Relaxed structures: Immm Li2PdO2(011) on P41212 MgAs4(101)

6 cells of Li2PdO2(011) on 1 of MgAs4(101), with [1-11] along [010]; the film is strained by +4.5% and −2.5% in the plane and −1.5% along its normal. The learned potential PET-MAD placed the film on the substrate, for up to three pairs of terminations. DFT then relaxed up to 6 Å on each side of the interface, with the rest of the substrate held and the rest of the film rigid, and the same atoms of each slab alone.

The interface (80 As, 84 Li, 20 Mg, 84 O and 42 Pd atoms), relaxed in r2SCAN+rVV10:
310
Lattice="5.4005 0 0 0 16.7407 0 0 0 64" pbc="T T F"
As 5.225 2.978 7.657
Mg 0.984 0.729 7.942
As 3.163 6.896 8.389
As 4.896 15.334 8.443
Mg 1.516 4.723 8.673
As 0.354 9.462 8.857
As 3.266 0.215 9.21
As 5.265 11.658 9.34
As 1.867 12.971 9.782
As 4.599 2.192 9.886
As 4.891 6.103 9.898
As 2.426 8.657 9.899
As 2.619 3.394 10.615
As 0.437 14.798 10.628
As 0.49 7.893 11.208
As 2.222 16.315 11.312
Mg 4.312 10.128 11.534
As 3.618 5.212 11.804
As 2.816 12.314 11.913
Mg 1.041 1.891 12.106
Mg 3.815 14.707 12.777
As 0.124 4.321 12.965
As 0.946 11.466 13.195
Mg 1.634 6.549 13.363
As 4.862 0.358 13.616
As 3.238 8.728 13.616
As 3.061 1.871 14.23
As 5.277 13.215 14.502
As 5.04 7.905 15.027
As 2.34 10.503 14.996
As 1.754 14.674 14.954
As 4.455 3.734 15.068
As 2.577 5.192 15.521
As 0.361 16.536 15.792
As 2.162 1.309 16.406
As 0.538 9.679 16.406
Mg 4.334 11.858 16.659
As 3.646 6.942 16.828
As 2.824 14.087 17.058
Mg 1.066 3.671 17.197
Mg 3.766 16.479 17.937
As 0.124 6.063 18.077
As 0.946 13.208 18.307
Mg 1.634 8.292 18.475
As 4.862 2.1 18.728
As 3.238 10.47 18.728
As 3.061 3.614 19.342
As 5.277 14.957 19.614
As 5.04 9.647 20.139
As 2.34 12.245 20.107
As 1.754 16.416 20.066
As 4.455 5.476 20.18
As 2.577 6.935 20.632
As 0.361 1.537 20.904
As 2.162 3.051 21.518
As 0.538 11.422 21.518
Mg 4.334 13.6 21.771
As 3.646 8.684 21.939
As 2.824 15.829 22.169
Mg 1.066 5.413 22.309
Mg 3.766 1.48 23.049
As 0.124 7.805 23.188
As 0.946 14.95 23.419
Mg 1.634 10.034 23.587
As 4.862 3.843 23.84
As 3.238 12.213 23.84
As 3.061 5.356 24.454
As 5.277 16.699 24.726
As 1.754 1.417 25.178
As 2.34 13.987 25.219
As 4.455 7.218 25.292
As 5.04 11.389 25.25
As 2.577 8.677 25.744
As 0.361 3.28 26.016
As 2.162 4.793 26.63
As 0.538 13.164 26.63
Mg 4.334 15.342 26.883
As 3.646 10.426 27.051
As 2.844 0.821 27.236
Mg 1.045 7.17 27.451
Mg 3.733 3.225 28.096
As 0.104 9.558 28.378
As 0.976 16.66 28.452
Mg 1.644 11.834 28.684
As 4.804 5.588 28.944
As 3.254 14.003 29.026
As 5.258 1.694 29.631
As 2.972 7.048 29.601
As 1.78 3.02 30.183
As 2.353 15.832 30.332
As 5.188 13.376 30.373
As 4.419 8.862 30.473
As 2.787 10.618 30.864
As 0.45 4.921 31.033
Mg 4.355 0.501 31.799
As 2.085 6.546 31.803
As 4.703 11.549 31.834
As 0.636 15.06 31.886
As 2.528 2.311 32.364
Mg 3.674 4.579 32.675
Li 0.736 3.559 34.097
Li 4.066 9.354 34.133
Li 1.416 0.93 34.23
Li 5.126 6.673 34.187
Li 3.139 12.093 34.18
Li 2.225 14.836 34.153
O 4.434 4.834 34.486
O 3.506 7.617 34.71
O 2.545 10.398 34.748
O 5.282 2.017 34.787
O 1.637 13.174 34.783
O 0.75 15.989 34.78
Pd 4.416 0.232 35.127
Pd 2.665 5.827 35.112
Pd 1.746 8.607 35.146
Pd 0.805 11.386 35.145
Pd 5.304 14.18 35.141
Pd 3.574 3.032 35.173
O 1.838 4.039 35.592
O 0.954 6.793 35.616
O 5.385 9.579 35.564
O 4.461 12.393 35.583
O 3.558 15.186 35.552
O 2.72 1.266 35.652
Li 0.16 5.071 36.117
Li 1.069 2.301 36.233
Li 4.619 7.93 36.213
Li 3.736 10.678 36.199
Li 2.843 13.451 36.206
Li 1.964 16.228 36.215
Li 3.049 1.344 37.534
Li 2.15 4.152 37.507
Li 1.243 6.933 37.509
Li 0.372 9.731 37.479
Li 4.864 12.506 37.486
Li 3.964 15.286 37.486
O 0.459 5.19 38.044
O 1.369 2.409 38.089
O 4.969 7.985 38.075
O 4.069 10.774 38.076
O 3.169 13.569 38.08
O 2.269 16.355 38.084
Pd 5.041 3.404 38.544
Pd 4.141 6.193 38.538
Pd 0.544 0.613 38.557
Pd 3.246 8.986 38.554
Pd 2.346 11.775 38.555
Pd 1.445 14.563 38.558
O 4.222 1.612 39.022
O 3.322 4.403 39.022
O 2.422 7.193 39.022
O 1.522 9.983 39.022
O 0.622 12.773 39.022
O 5.122 15.563 39.022
Li 2.516 2.676 39.571
Li 1.616 5.466 39.571
Li 0.716 8.256 39.571
Li 5.216 11.046 39.571
Li 4.316 13.837 39.571
Li 3.416 16.627 39.571
Li 4.485 1.73 40.916
Li 3.585 4.52 40.916
Li 2.685 7.31 40.916
Li 1.785 10.1 40.916
Li 0.885 12.89 40.916
Li 5.385 15.681 40.916
O 3.684 0 41.467
O 2.784 2.79 41.467
O 1.884 5.58 41.467
O 0.983 8.37 41.467
O 0.083 11.16 41.467
O 4.584 13.95 41.467
Pd 1.959 1.006 41.948
Pd 1.059 3.796 41.948
Pd 0.159 6.586 41.948
Pd 4.659 9.376 41.948
Pd 3.759 12.166 41.948
Pd 2.859 14.956 41.948
O 0.231 2.01 42.427
O 4.732 4.8 42.427
O 3.832 7.59 42.427
O 2.932 10.38 42.427
O 2.032 13.17 42.427
O 1.131 15.96 42.427
Li 4.826 0.283 42.977
Li 3.926 3.074 42.977
Li 3.026 5.864 42.977
Li 2.126 8.654 42.977
Li 1.226 11.444 42.977
Li 0.326 14.234 42.977
Li 0.495 2.127 44.322
Li 4.995 4.917 44.322
Li 4.095 7.707 44.322
Li 3.195 10.498 44.322
Li 2.295 13.288 44.322
Li 1.395 16.078 44.322
O 5.093 0.397 44.873
O 4.194 3.187 44.873
O 3.293 5.977 44.873
O 2.393 8.767 44.873
O 1.493 11.557 44.873
O 0.593 14.347 44.873
Pd 3.369 1.403 45.354
Pd 2.468 4.193 45.354
Pd 1.568 6.983 45.354
Pd 0.668 9.773 45.354
Pd 5.169 12.563 45.354
Pd 4.269 15.354 45.354
O 1.641 2.407 45.833
O 0.741 5.197 45.833
O 5.242 7.987 45.833
O 4.341 10.777 45.833
O 3.441 13.567 45.833
O 2.541 16.358 45.833
Li 0.835 0.681 46.383
Li 5.336 3.471 46.383
Li 4.436 6.261 46.383
Li 3.536 9.051 46.383
Li 2.636 11.841 46.383
Li 1.735 14.631 46.383
Li 1.905 2.525 47.728
Li 1.004 5.315 47.728
Li 0.104 8.105 47.728
Li 4.605 10.895 47.728
Li 3.705 13.685 47.728
Li 2.805 16.475 47.728
O 1.103 0.794 48.279
O 0.203 3.584 48.279
O 4.703 6.374 48.279
O 3.803 9.165 48.279
O 2.903 11.955 48.279
O 2.003 14.745 48.279
Pd 4.778 1.8 48.76
Pd 3.878 4.59 48.76
Pd 2.978 7.381 48.76
Pd 2.078 10.171 48.76
Pd 1.178 12.961 48.76
Pd 0.278 15.751 48.76
O 3.951 0.014 49.239
O 3.051 2.804 49.239
O 2.151 5.595 49.239
O 1.251 8.385 49.239
O 0.351 11.175 49.239
O 4.851 13.965 49.239
Li 2.245 1.078 49.789
Li 1.345 3.868 49.789
Li 0.445 6.658 49.789
Li 4.946 9.448 49.789
Li 4.045 12.238 49.789
Li 3.145 15.028 49.789
Li 4.214 0.132 51.134
Li 3.314 2.922 51.134
Li 2.414 5.712 51.134
Li 1.514 8.502 51.134
Li 0.614 11.292 51.134
Li 5.114 14.082 51.134
O 2.513 1.192 51.685
O 1.613 3.982 51.685
O 0.712 6.772 51.685
O 5.213 9.562 51.685
O 4.313 12.352 51.685
O 3.413 15.142 51.685
Pd 0.789 2.193 52.136
Pd 5.29 4.983 52.136
Pd 4.39 7.773 52.136
Pd 3.49 10.563 52.136
Pd 2.589 13.353 52.136
Pd 1.69 16.143 52.136
O 5.365 0.404 52.602
O 4.465 3.194 52.602
O 3.565 5.984 52.602
O 2.665 8.774 52.602
O 1.764 11.564 52.602
O 0.864 14.354 52.602
Li 3.689 1.462 53.193
Li 2.788 4.252 53.193
Li 1.888 7.042 53.193
Li 0.988 9.832 53.193
Li 0.088 12.622 53.193
Li 4.589 15.412 53.193
Li 0.336 0.51 54.456
Li 4.836 3.3 54.456
Li 3.936 6.09 54.456
Li 3.036 8.88 54.456
Li 2.136 11.67 54.456
Li 1.236 14.461 54.456
O 4.084 1.59 55.095
O 3.184 4.38 55.095
O 2.284 7.17 55.095
O 1.384 9.96 55.095
O 0.483 12.75 55.095
O 4.984 15.54 55.095
Pd 2.351 2.593 55.538
Pd 1.451 5.383 55.538
Pd 0.551 8.173 55.538
Pd 5.051 10.963 55.538
Pd 4.151 13.753 55.538
Pd 3.251 16.543 55.538
O 1.502 0.798 55.962
O 0.602 3.589 55.962
O 5.103 6.379 55.962
O 4.203 9.169 55.962
O 3.303 11.959 55.962
O 2.403 14.749 55.962
Li 0.008 1.885 56.432
Li 4.508 4.675 56.432
Li 3.608 7.465 56.432
Li 2.708 10.255 56.432
Li 1.808 13.045 56.432
Li 0.908 15.835 56.432

The strained slab of Immm Li2PdO2(011) alone (84 Li, 84 O and 42 Pd atoms), relaxed in r2SCAN+rVV10:
210
Lattice="5.4005 0 0 0 16.7407 0 0 0 35.84" pbc="T T F"
Li 1.312 0.954 6.843
Li 0.412 3.744 6.843
Li 4.913 6.534 6.843
Li 4.013 9.325 6.843
Li 3.112 12.115 6.843
Li 2.212 14.905 6.843
O 5.216 2.041 7.308
O 4.316 4.831 7.308
O 3.416 7.621 7.308
O 2.516 10.411 7.308
O 1.616 13.201 7.308
O 0.716 15.991 7.308
Pd 4.371 0.251 7.733
Pd 3.471 3.041 7.733
Pd 2.571 5.831 7.733
Pd 1.671 8.621 7.733
Pd 0.77 11.411 7.733
Pd 5.271 14.201 7.733
O 2.636 1.251 8.177
O 1.736 4.041 8.177
O 0.836 6.831 8.177
O 5.336 9.621 8.177
O 4.436 12.411 8.177
O 3.536 15.201 8.177
Li 0.987 2.328 8.817
Li 0.087 5.118 8.817
Li 4.588 7.908 8.817
Li 3.687 10.698 8.817
Li 2.787 13.488 8.817
Li 1.887 16.278 8.817
Li 3.036 1.38 10.077
Li 2.135 4.17 10.077
Li 1.235 6.96 10.077
Li 0.335 9.75 10.077
Li 4.836 12.541 10.077
Li 3.936 15.331 10.077
O 1.357 2.442 10.67
O 0.457 5.232 10.67
O 4.957 8.022 10.67
O 4.057 10.812 10.67
O 3.157 13.602 10.67
O 2.257 16.392 10.67
Pd 0.535 0.653 11.138
Pd 5.035 3.443 11.138
Pd 4.135 6.233 11.138
Pd 3.235 9.023 11.138
Pd 2.335 11.813 11.138
Pd 1.435 14.603 11.138
O 4.21 1.652 11.586
O 3.31 4.442 11.586
O 2.41 7.232 11.586
O 1.51 10.023 11.586
O 0.61 12.813 11.586
O 5.11 15.603 11.586
Li 2.504 2.716 12.136
Li 1.604 5.506 12.136
Li 0.704 8.296 12.136
Li 5.205 11.086 12.136
Li 4.304 13.876 12.136
Li 3.404 16.666 12.136
Li 4.473 1.77 13.481
Li 3.574 4.56 13.481
Li 2.673 7.35 13.481
Li 1.773 10.14 13.481
Li 0.873 12.93 13.481
Li 5.374 15.72 13.481
O 3.672 0.039 14.032
O 2.772 2.829 14.032
O 1.872 5.62 14.032
O 0.972 8.41 14.032
O 0.071 11.2 14.032
O 4.572 13.99 14.032
Pd 1.947 1.045 14.513
Pd 1.047 3.836 14.513
Pd 0.147 6.626 14.513
Pd 4.647 9.416 14.513
Pd 3.747 12.206 14.513
Pd 2.847 14.996 14.513
O 0.219 2.05 14.992
O 4.72 4.84 14.992
O 3.82 7.63 14.992
O 2.92 10.42 14.992
O 2.02 13.21 14.992
O 1.12 16 14.992
Li 4.814 0.323 15.542
Li 3.914 3.113 15.542
Li 3.014 5.903 15.542
Li 2.114 8.693 15.542
Li 1.214 11.483 15.542
Li 0.314 14.274 15.542
Li 0.483 2.167 16.887
Li 4.983 4.957 16.887
Li 4.083 7.747 16.887
Li 3.183 10.537 16.887
Li 2.283 13.328 16.887
Li 1.383 16.118 16.887
O 5.082 0.437 17.438
O 4.182 3.227 17.438
O 3.281 6.017 17.438
O 2.381 8.807 17.438
O 1.481 11.597 17.438
O 0.581 14.387 17.438
Pd 3.357 1.443 17.919
Pd 2.457 4.233 17.919
Pd 1.556 7.023 17.919
Pd 0.656 9.813 17.919
Pd 5.157 12.603 17.919
Pd 4.257 15.393 17.919
O 1.629 2.447 18.398
O 0.729 5.237 18.398
O 5.23 8.027 18.398
O 4.33 10.817 18.398
O 3.429 13.607 18.398
O 2.529 16.397 18.398
Li 0.823 0.72 18.948
Li 5.324 3.51 18.948
Li 4.424 6.301 18.948
Li 3.524 9.091 18.948
Li 2.624 11.881 18.948
Li 1.724 14.671 18.948
Li 1.893 2.564 20.293
Li 0.993 5.354 20.293
Li 0.092 8.145 20.293
Li 4.593 10.935 20.293
Li 3.693 13.725 20.293
Li 2.793 16.515 20.293
O 1.091 0.834 20.844
O 0.191 3.624 20.844
O 4.691 6.414 20.844
O 3.791 9.204 20.844
O 2.891 11.994 20.844
O 1.991 14.784 20.844
Pd 4.766 1.84 21.325
Pd 3.866 4.63 21.325
Pd 2.966 7.42 21.325
Pd 2.066 10.21 21.325
Pd 1.166 13.001 21.325
Pd 0.266 15.791 21.325
O 3.939 0.054 21.804
O 3.039 2.844 21.804
O 2.139 5.634 21.804
O 1.239 8.424 21.804
O 0.339 11.214 21.804
O 4.839 14.004 21.804
Li 2.233 1.118 22.354
Li 1.333 3.908 22.354
Li 0.433 6.698 22.354
Li 4.934 9.488 22.354
Li 4.034 12.278 22.354
Li 3.133 15.068 22.354
Li 4.203 0.171 23.699
Li 3.302 2.962 23.699
Li 2.402 5.752 23.699
Li 1.502 8.542 23.699
Li 0.602 11.332 23.699
Li 5.103 14.122 23.699
O 2.501 1.231 24.25
O 1.601 4.021 24.25
O 0.701 6.811 24.25
O 5.201 9.601 24.25
O 4.301 12.392 24.25
O 3.401 15.182 24.25
Pd 0.777 2.233 24.701
Pd 5.278 5.023 24.701
Pd 4.378 7.813 24.701
Pd 3.478 10.603 24.701
Pd 2.578 13.393 24.701
Pd 1.678 16.183 24.701
O 5.353 0.444 25.167
O 4.453 3.234 25.167
O 3.553 6.024 25.167
O 2.653 8.814 25.167
O 1.753 11.604 25.167
O 0.852 14.394 25.167
Li 3.677 1.501 25.758
Li 2.777 4.291 25.758
Li 1.877 7.082 25.758
Li 0.976 9.872 25.758
Li 0.076 12.662 25.758
Li 4.577 15.452 25.758
Li 0.324 0.55 27.021
Li 4.824 3.34 27.021
Li 3.924 6.13 27.021
Li 3.024 8.92 27.021
Li 2.124 11.71 27.021
Li 1.224 14.5 27.021
O 4.072 1.629 27.66
O 3.172 4.419 27.66
O 2.272 7.21 27.66
O 1.372 10 27.66
O 0.472 12.79 27.66
O 4.972 15.58 27.66
Pd 2.339 2.632 28.102
Pd 1.439 5.422 28.102
Pd 0.539 8.213 28.102
Pd 5.039 11.003 28.102
Pd 4.139 13.793 28.102
Pd 3.239 16.583 28.102
O 1.491 0.838 28.527
O 0.591 3.628 28.527
O 5.091 6.418 28.527
O 4.191 9.209 28.527
O 3.291 11.999 28.527
O 2.391 14.789 28.527
Li 5.397 1.925 28.997
Li 4.497 4.715 28.997
Li 3.596 7.505 28.997
Li 2.696 10.295 28.997
Li 1.796 13.085 28.997
Li 0.896 15.875 28.997

The interface (80 As, 84 Li, 20 Mg, 84 O and 42 Pd atoms), relaxed in r2SCAN+rVV10:
310
Lattice="5.4005 0 0 0 16.7407 0 0 0 64" pbc="T T F"
As 3.872 11.186 7.62
As 1.795 9.969 8.212
Mg 3.457 13.554 8.478
As 3.459 7.028 8.568
As 4.967 15.616 8.681
As 3.13 0.375 9.293
Mg 1.839 5.092 9.274
As 0.053 11.122 9.564
As 4.634 2.116 10.053
As 2.585 8.676 10.133
As 1.461 13.088 10.108
As 5.028 6.156 10.186
As 2.719 3.311 10.846
As 0.229 14.995 10.937
As 0.662 7.936 11.458
As 2.185 16.362 11.466
Mg 4.372 10.046 11.825
As 3.651 5.218 12.013
As 2.756 12.34 12.052
Mg 0.918 1.871 12.228
Mg 3.713 14.766 13.036
As 0.124 4.321 13.187
As 0.946 11.466 13.417
Mg 1.634 6.549 13.586
As 4.862 0.358 13.839
As 3.238 8.728 13.839
As 3.061 1.871 14.453
As 5.277 13.215 14.724
As 5.04 7.905 15.249
As 2.34 10.503 15.218
As 1.754 14.674 15.177
As 4.455 3.734 15.291
As 2.577 5.192 15.743
As 0.361 16.536 16.015
As 2.162 1.309 16.629
As 0.538 9.679 16.629
Mg 4.334 11.858 16.882
As 3.646 6.942 17.05
As 2.824 14.087 17.28
Mg 1.066 3.671 17.419
Mg 3.766 16.479 18.16
As 0.124 6.063 18.299
As 0.946 13.208 18.529
Mg 1.634 8.292 18.697
As 4.862 2.1 18.951
As 3.238 10.47 18.951
As 3.061 3.614 19.565
As 5.277 14.957 19.836
As 2.34 12.245 20.33
As 1.754 16.416 20.288
As 4.455 5.476 20.402
As 5.04 9.647 20.361
As 2.577 6.935 20.855
As 0.361 1.537 21.126
As 2.162 3.051 21.741
As 0.538 11.422 21.74
Mg 4.334 13.6 21.994
As 3.646 8.684 22.162
As 2.824 15.829 22.392
Mg 1.066 5.413 22.531
Mg 3.766 1.48 23.272
As 0.124 7.805 23.411
As 0.946 14.95 23.641
Mg 1.634 10.034 23.809
As 4.862 3.843 24.062
As 3.238 12.213 24.062
As 3.061 5.356 24.676
As 5.277 16.699 24.948
As 1.754 1.417 25.4
As 2.34 13.987 25.442
As 4.455 7.218 25.514
As 5.04 11.389 25.473
As 2.577 8.677 25.967
As 0.361 3.28 26.238
As 2.162 4.793 26.852
As 0.538 13.164 26.852
Mg 4.334 15.342 27.105
As 3.646 10.426 27.274
As 2.798 0.884 27.544
Mg 1.011 7.099 27.623
As 0.099 9.52 28.586
Mg 1.687 11.837 28.738
As 0.912 0.039 28.827
Mg 3.453 3.222 28.76
As 4.91 5.458 29.235
As 3.219 14.083 29.157
As 2.998 6.9 29.702
As 5.26 1.737 30.215
As 5.242 13.364 30.245
As 4.35 8.713 30.598
As 2.357 15.825 30.594
As 2.748 10.584 30.77
As 1.76 3.011 31.065
As 0.3 4.944 31.499
As 2.26 6.342 31.918
As 4.367 11.938 31.956
As 0.69 14.798 31.959
Mg 4.367 0.192 32.175
As 1.063 10.985 32.584
Mg 1.042 8.458 32.797
Li 0.988 1.728 33.893
Li 1.813 4.338 34.084
O 4.652 0.447 34.163
Li 2.831 6.946 34.336
Li 3.6 10.005 34.275
Li 0.011 15.358 34.311
Li 4.438 12.719 34.37
O 2.042 8.745 34.647
O 0.239 3.23 34.726
O 1.173 6.003 34.898
O 3.844 14.403 34.888
Pd 3.889 2.224 34.975
O 2.948 11.601 35.049
Pd 2.966 16.204 35.017
Pd 4.838 4.986 35.242
Pd 0.312 7.772 35.263
Pd 1.214 10.585 35.318
Pd 2.114 13.407 35.329
O 2.128 1.256 35.391
O 3.097 3.965 35.633
O 4.858 9.568 35.666
O 1.292 15.25 35.696
O 4.02 6.789 35.766
O 0.379 12.377 35.773
Li 0.525 0.267 36.112
Li 1.437 2.962 36.173
Li 2.349 5.657 36.306
Li 3.207 8.527 36.251
Li 5.016 14.124 36.341
Li 4.186 11.326 36.368
Li 2.557 1.125 37.489
Li 3.466 3.876 37.549
Li 4.311 6.686 37.625
Li 5.22 9.487 37.596
Li 0.755 12.306 37.621
Li 1.644 15.11 37.569
O 0.846 0.096 38.076
O 1.753 2.853 38.093
O 3.546 8.442 38.147
O 2.655 5.641 38.16
O 4.459 11.224 38.202
O 5.358 14.031 38.18
Pd 0.029 1.867 38.6
Pd 0.93 4.646 38.615
Pd 1.825 7.441 38.619
Pd 2.727 10.232 38.636
Pd 3.634 13.024 38.647
Pd 4.532 15.824 38.612
O 3.709 0.865 39.095
O 4.609 3.655 39.095
O 0.108 6.445 39.095
O 1.008 9.235 39.095
O 1.909 12.025 39.095
O 2.809 14.815 39.095
Li 2.903 2.591 39.645
Li 3.803 5.381 39.645
Li 4.703 8.171 39.645
Li 0.203 10.961 39.645
Li 1.103 13.751 39.645
Li 2.003 16.541 39.645
Li 3.972 0.747 40.99
Li 4.872 3.537 40.99
Li 0.372 6.327 40.99
Li 1.272 9.117 40.99
Li 2.172 11.907 40.99
Li 3.072 14.697 40.99
O 3.17 2.477 41.541
O 4.07 5.268 41.541
O 4.97 8.058 41.541
O 0.47 10.848 41.541
O 1.37 13.638 41.541
O 2.27 16.428 41.541
Pd 1.445 1.471 42.022
Pd 2.345 4.261 42.022
Pd 3.245 7.051 42.022
Pd 4.146 9.841 42.022
Pd 5.046 12.632 42.022
Pd 0.545 15.422 42.022
O 5.119 0.467 42.501
O 0.618 3.257 42.501
O 1.518 6.047 42.501
O 2.418 8.838 42.501
O 3.318 11.628 42.501
O 4.218 14.418 42.501
Li 4.313 2.194 43.051
Li 5.213 4.984 43.051
Li 0.712 7.774 43.051
Li 1.612 10.564 43.051
Li 2.513 13.354 43.051
Li 3.413 16.144 43.051
Li 5.382 0.35 44.396
Li 0.881 3.14 44.396
Li 1.781 5.93 44.396
Li 2.682 8.72 44.396
Li 3.582 11.51 44.396
Li 4.482 14.3 44.396
O 4.58 2.08 44.947
O 0.08 4.87 44.947
O 0.98 7.66 44.947
O 1.88 10.45 44.947
O 2.78 13.24 44.947
O 3.68 16.031 44.947
Pd 2.855 1.074 45.428
Pd 3.755 3.864 45.428
Pd 4.655 6.654 45.428
Pd 0.155 9.444 45.428
Pd 1.055 12.234 45.428
Pd 1.955 15.024 45.428
O 1.128 0.07 45.907
O 2.028 2.86 45.907
O 2.928 5.65 45.907
O 3.828 8.44 45.907
O 4.728 11.23 45.907
O 0.228 14.02 45.907
Li 0.322 1.796 46.457
Li 1.222 4.586 46.457
Li 2.122 7.376 46.457
Li 3.022 10.167 46.457
Li 3.922 12.957 46.457
Li 4.822 15.747 46.457
Li 2.291 2.742 47.802
Li 3.191 5.533 47.802
Li 4.091 8.323 47.802
Li 4.992 11.113 47.802
Li 0.491 13.903 47.802
Li 1.391 16.693 47.802
O 0.589 1.683 48.353
O 1.49 4.473 48.353
O 2.39 7.263 48.353
O 3.29 10.053 48.353
O 4.19 12.843 48.353
O 5.09 15.633 48.353
Pd 4.265 0.677 48.834
Pd 5.165 3.467 48.834
Pd 0.665 6.257 48.834
Pd 1.565 9.047 48.834
Pd 2.465 11.837 48.834
Pd 3.365 14.627 48.834
O 3.438 2.463 49.313
O 4.338 5.253 49.313
O 5.238 8.043 49.313
O 0.737 10.833 49.313
O 1.637 13.623 49.313
O 2.538 16.413 49.313
Li 1.732 1.399 49.863
Li 2.632 4.189 49.863
Li 3.532 6.979 49.863
Li 4.432 9.769 49.863
Li 5.332 12.559 49.863
Li 0.832 15.35 49.863
Li 3.701 2.345 51.208
Li 4.601 5.135 51.208
Li 0.101 7.925 51.208
Li 1.001 10.715 51.208
Li 1.901 13.506 51.208
Li 2.801 16.296 51.208
O 1.999 1.285 51.759
O 2.899 4.076 51.759
O 3.799 6.866 51.759
O 4.699 9.656 51.759
O 0.199 12.446 51.759
O 1.099 15.236 51.759
Pd 0.276 0.284 52.209
Pd 1.176 3.074 52.209
Pd 2.076 5.864 52.209
Pd 2.976 8.654 52.209
Pd 3.876 11.444 52.209
Pd 4.776 14.235 52.209
O 4.851 2.073 52.676
O 0.351 4.863 52.676
O 1.251 7.653 52.676
O 2.151 10.443 52.676
O 3.051 13.233 52.676
O 3.951 16.024 52.676
Li 3.175 1.015 53.267
Li 4.075 3.805 53.267
Li 4.975 6.596 53.267
Li 0.475 9.386 53.267
Li 1.375 12.176 53.267
Li 2.275 14.966 53.267
Li 5.223 1.967 54.53
Li 0.722 4.757 54.53
Li 1.622 7.547 54.53
Li 2.522 10.337 54.53
Li 3.422 13.127 54.53
Li 4.322 15.918 54.53
O 3.57 0.887 55.169
O 4.471 3.677 55.169
O 5.371 6.467 55.169
O 0.87 9.258 55.169
O 1.77 12.048 55.169
O 2.67 14.838 55.169
Pd 2.737 2.675 55.611
Pd 3.638 5.465 55.611
Pd 4.538 8.255 55.611
Pd 0.037 11.045 55.611
Pd 0.937 13.835 55.611
Pd 1.837 16.625 55.611
O 0.989 1.678 56.036
O 1.889 4.469 56.036
O 2.789 7.259 56.036
O 3.689 10.049 56.036
O 4.589 12.839 56.036
O 0.089 15.629 56.036
Li 4.895 0.592 56.506
Li 0.395 3.382 56.506
Li 1.295 6.172 56.506
Li 2.195 8.962 56.506
Li 3.095 11.752 56.506
Li 3.995 14.543 56.506
